Relaxed crystal structures

Pb2ZrS4 (Pbam), relaxed in r2SCAN:
{"group": "Pbam", "cell": {"a": 7.378, "b": 12.45, "c": 3.885}, "sites": [["Pb", "4g", 0.1222, 0.332, 0], ["Zr", "2b", 0, 0, 0.5], ["S", "4g", 0.2246, 0.0444, 0], ["S", "4h", 0.1125, 0.8047, 0.5]]}

Tl2PbZrSe4 (C2/c), relaxed in r2SCAN:
{"group": "C2/c", "cell": {"a": 16.036, "b": 8.549, "c": 7.103, "beta": 108.89}, "sites": [["Tl", "8f", 0.2492, 0.1271, 0.2337], ["Pb", "4e", 0, 0.876, 0.25], ["Zr", "4e", 0, 0.3754, 0.25], ["Se", "8f", 0.099, 0.3959, 0.0027], ["Se", "8f", 0.1079, 0.1557, 0.4668]]}

CaPbZr2O6 (P1), relaxed in r2SCAN:
{"group": "P1", "cell": {"a": 8.205, "b": 8.206, "c": 8.204, "alpha": 89.26, "beta": 89.26, "gamma": 89.26}, "sites": [["Ca", "1a", 0, 0, 0], ["Ca", "1a", 0.0043, 0.4939, 0.4989], ["Ca", "1a", 0.4996, 0.5012, -0.0008], ["Ca", "1a", 0.5028, -0.0058, 0.9981], ["Pb", "1a", -0.0043, 0.4843, -0.01], ["Pb", "1a", 0.49, 0.4935, 0.4872], ["Pb", "1a", 0.4955, -0.0129, 0.4905], ["Pb", "1a", 0.9881, -0.0078, 0.4924], ["Zr", "1a", 0.2239, 0.722, 0.7275], ["Zr", "1a", 0.2264, 0.22, 0.726], ["Zr", "1a", 0.2268, 0.7265, 0.2224], ["Zr", "1a", 0.2304, 0.2251, 0.2225], ["Zr", "1a", 0.7253, 0.7185, 0.7276], ["Zr", "1a", 0.7306, 0.7246, 0.2228], ["Zr", "1a", 0.7248, 0.223, 0.7289], ["Zr", "1a", 0.7269, 0.2242, 0.2209], ["O", "1a", 0.1632, 0.9646, 0.7567], ["O", "1a", 0.167, 0.468, 0.252], ["O", "1a", 0.1799, 0.7364, 0.4683], ["O", "1a", 0.1737, 0.2398, 0.9688], ["O", "1a", 0.2392, 0.464, 0.6794], ["O", "1a", 0.2574, 0.661, 0.969], ["O", "1a", 0.2567, 0.9688, 0.1639], ["O", "1a", 0.2452, 0.1736, 0.4684], ["O", "1a", 0.4691, 0.7367, 0.6747], ["O", "1a", 0.4684, 0.1624, 0.757], ["O", "1a", 0.4717, 0.6756, 0.2411], ["O", "1a", 0.4718, 0.253, 0.1584], ["O", "1a", 0.6658, 0.4635, 0.7619], ["O", "1a", 0.6673, 0.7494, 0.9686], ["O", "1a", 0.6789, 0.2372, 0.4683], ["O", "1a", 0.6738, 0.9682, 0.24], ["O", "1a", 0.7422, 0.9634, 0.6784], ["O", "1a", 0.7552, 0.6607, 0.4674], ["O", "1a", 0.7573, 0.159, 0.9678], ["O", "1a", 0.7424, 0.4692, 0.1719], ["O", "1a", 0.9693, 0.6706, 0.7396], ["O", "1a", 0.9671, 0.2507, 0.6663], ["O", "1a", 0.9722, 0.7587, 0.1618], ["O", "1a", 0.972, 0.1754, 0.2384]]}

Pb2ZrTiO6 (Fm-3m), relaxed in r2SCAN:
{"group": "Fm-3m", "cell": {"a": 8.087}, "sites": [["Pb", "8c", 0.25, 0.25, 0.25], ["Zr", "4a", 0, 0, 0], ["Ti", "4b", 0.5, 0.5, 0.5], ["O", "24e", 0.2577, 0, 0]]}
